Relaxed structures: Fm-3m Au(111) on R-3m NiCl2(0001)

4 cells of Au(111) on 3 of NiCl2(0001), with [1-10] along [01-10]; the film is strained by +2.6% and +2.6% in the plane and −3.4% along its normal. The learned potential PET-MAD placed the film on the substrate, for up to three pairs of terminations. DFT then relaxed up to 6 Å on each side of the interface, with the rest of the substrate held and the rest of the film rigid, and the same atoms of each slab alone.

The interface (Au20Cl24Ni12), relaxed in r2SCAN+rVV10:
56
Lattice="0 5.9685 0 -5.1689 -2.9843 0 0 0 46.08" pbc="T T F"
Cl -1.723 -0.995 6.955
Cl -3.446 1.99 6.955
Cl 0 1.989 6.955
Ni -3.446 0 8.274
Ni 0 0 8.274
Ni -1.723 2.984 8.274
Cl -3.446 -1.99 9.593
Cl -1.723 0.995 9.593
Cl 0 3.979 9.593
Cl -3.446 0 12.653
Cl 0 0 12.653
Cl -1.723 2.984 12.653
Ni -3.446 -1.99 13.972
Ni -1.723 0.995 13.972
Ni 0 3.979 13.972
Cl -1.723 -0.995 15.291
Cl -3.446 1.99 15.291
Cl 0 1.99 15.291
Cl -3.446 -1.99 18.352
Cl -1.723 0.995 18.352
Cl 0 3.979 18.352
Ni -1.723 -0.995 19.671
Ni -3.446 1.99 19.671
Ni 0 1.99 19.671
Cl -3.446 0 20.989
Cl 0 0 20.989
Cl -1.723 2.984 20.989
Cl -5.168 -0.995 24.059
Cl -1.722 -0.994 24.06
Cl -3.446 1.991 24.059
Ni -3.446 0.002 25.375
Ni 0 0.001 25.375
Ni -1.723 2.985 25.376
Cl -3.448 -1.987 26.705
Cl -5.167 0.996 26.705
Cl -1.722 0.994 26.706
Au -4.076 -1.715 29.895
Au -1.491 -0.222 29.903
Au -4.076 1.268 29.901
Au -1.492 2.761 29.908
Au -3.214 -0.213 32.204
Au -0.624 1.281 32.205
Au -3.215 2.771 32.204
Au -0.63 4.266 32.207
Au -4.94 -0.214 34.475
Au -2.356 1.278 34.475
Au -4.94 2.77 34.475
Au -2.356 4.262 34.475
Au -4.079 -1.708 36.758
Au -1.494 -0.216 36.758
Au -4.079 1.276 36.758
Au -1.494 2.769 36.758
Au -3.216 -0.212 39.09
Au -0.631 1.28 39.09
Au -3.216 2.773 39.09
Au -0.631 4.265 39.09

The strained slab of Fm-3m Au(111) alone (Au20), relaxed in r2SCAN+rVV10:
20
Lattice="0 5.9685 0 -5.1689 -2.9843 0 0 0 22.4" pbc="T T F"
Au -4.082 -1.713 6.622
Au -1.497 -0.22 6.622
Au -4.082 1.272 6.622
Au -1.497 2.764 6.622
Au -3.215 -0.208 8.925
Au -0.63 1.284 8.925
Au -3.215 2.776 8.925
Au -0.63 4.268 8.925
Au -4.941 -0.211 11.198
Au -2.357 1.281 11.198
Au -4.941 2.773 11.198
Au -2.357 4.265 11.198
Au -4.079 -1.705 13.481
Au -1.495 -0.213 13.481
Au -4.079 1.279 13.481
Au -1.495 2.772 13.481
Au -3.217 -0.209 15.813
Au -0.632 1.283 15.813
Au -3.217 2.776 15.813
Au -0.632 4.268 15.813
